Relaxed structures: GaAs/In0.1875Al0.0625Ga0.75As0.875Sb0.125 on GaAs(001)

Each layer is strained to the substrate's lattice, and an alloy is one quasirandom cell.

Bulk In0.1875Al0.0625Ga0.75As0.875Sb0.125, strained in its (001) plane (1 Al, 14 As, 12 Ga, 3 In and 2 Sb atoms), relaxed in r2SCAN+rVV10:
32
Lattice="7.9917 0 0 0 7.9917 0 0 0 11.8532" pbc="T T T"
Ga 4 3.994 0.746
Ga 4.014 -0.001 0.772
Ga 7.989 3.923 0.817
In 7.979 0.092 0.852
As 2.013 3.978 2.197
As 5.979 3.977 2.2
As 2.108 0.009 2.33
As 5.884 0.006 2.33
Ga 2.028 2.045 3.695
Ga 5.965 2.027 3.675
Ga 2.012 5.941 3.676
Ga 5.981 5.954 3.654
As 4.012 2.082 5.097
As 7.977 2.064 5.075
As 4.013 5.912 5.093
As 7.975 5.927 5.073
In 3.996 0.013 6.645
Ga 4.077 3.987 6.555
Ga 7.903 3.999 6.57
In 7.99 7.989 6.673
Sb 2.02 3.975 8.091
As 5.962 3.978 8.088
As 2.016 0.025 8.307
As 5.975 0.018 8.3
Ga 5.889 5.943 9.573
Ga 5.968 2.047 9.66
Ga 2.115 6.026 9.657
Al 2.014 1.959 9.756
As 7.969 2.094 11.082
Sb 7.977 5.92 11.076
As 4.013 1.998 11.174
As 4.021 5.992 11.164

A superlattice of the two layers (1 Al, 46 As, 43 Ga, 4 In and 2 Sb atoms), relaxed in r2SCAN:
96
Lattice="7.9917 0 0 0 7.9917 0 0 0 34.7322" pbc="T T T"
Ga 0.004 3.992 0.623
Ga 0.002 7.99 0.618
Ga 3.995 7.979 0.643
Ga 3.992 4.003 0.688
As 1.982 3.997 2.074
As 6.009 3.998 2.066
As 1.992 7.986 2.056
As 6 7.986 2.052
Ga 1.994 1.993 3.479
Ga 5.998 1.994 3.476
Ga 1.99 5.996 3.486
Ga 6.001 5.995 3.482
As 3.996 1.996 4.895
As 7.991 1.994 4.902
As 3.997 5.994 4.897
As 7.991 5.996 4.909
Ga -0.001 0.001 6.323
Ga 3.996 0 6.319
Ga 0 3.993 6.321
Ga 3.996 3.995 6.318
As 1.996 0 7.74
As 5.995 0 7.74
As 1.997 3.995 7.743
As 5.994 3.995 7.743
Ga 1.995 1.995 9.164
Ga 5.996 1.995 9.163
Ga 1.994 5.996 9.163
Ga 5.997 5.996 9.161
As 3.996 1.99 10.577
As 7.991 1.997 10.594
As 3.997 6.002 10.574
As 7.991 5.994 10.594
Ga 3.997 0 12.011
Ga 7.991 0 12.023
Ga 3.998 3.997 11.975
Ga 7.99 3.995 12.021
As 2.003 0.001 13.441
As 5.988 0.001 13.444
As 2.024 3.997 13.409
As 5.968 3.997 13.419
Ga 2.022 2.014 14.845
Ga 2.02 5.98 14.845
Ga 5.971 2.01 14.855
Ga 5.972 5.984 14.855
As 0.005 2.081 16.217
As 0.005 5.915 16.216
As 3.991 1.99 16.318
As 3.991 6.004 16.317
Ga 0.001 4 17.709
Ga 3.994 3.998 17.73
In 0.018 0.001 17.755
Ga 3.985 0 17.775
As 6.001 4.001 19.144
As 1.99 4.001 19.153
As 2.084 7.99 19.315
As 5.913 7.99 19.262
Ga 5.993 2.03 20.608
Ga 2 2.056 20.649
Ga 5.981 5.965 20.621
Ga 2.009 5.939 20.664
As 4.016 2.086 22.025
As 7.972 2.067 22.056
As 4.016 5.917 22.069
As 7.969 5.93 22.055
Ga 4.078 3.978 23.517
In 3.997 0.031 23.612
Ga 7.899 4.001 23.55
In 7.99 0 23.659
Sb 2.023 3.97 25.066
As 5.957 3.976 25.063
As 2.022 0.029 25.292
As 5.97 0.02 25.283
Ga 5.971 2.052 26.643
Ga 5.889 5.939 26.556
Ga 2.116 6.023 26.64
Al 2.014 1.963 26.746
As 7.968 2.102 28.077
Sb 7.975 5.909 28.069
As 4.017 2.004 28.16
As 4.024 5.984 28.151
Ga 4 3.991 29.603
Ga 4.027 7.99 29.6
In 7.964 0.091 29.689
Ga 7.989 3.92 29.69
As 2.114 0.008 31.132
As 2.021 3.972 31.072
As 5.972 3.972 31.083
As 5.877 0.006 31.186
Ga 2.046 2.004 32.54
Ga 2.018 5.973 32.509
Ga 5.974 5.961 32.531
Ga 5.949 2.015 32.561
As 0.006 1.996 33.923
As 0.006 5.989 33.923
As 3.991 2.017 34.012
As 3.991 5.967 33.969
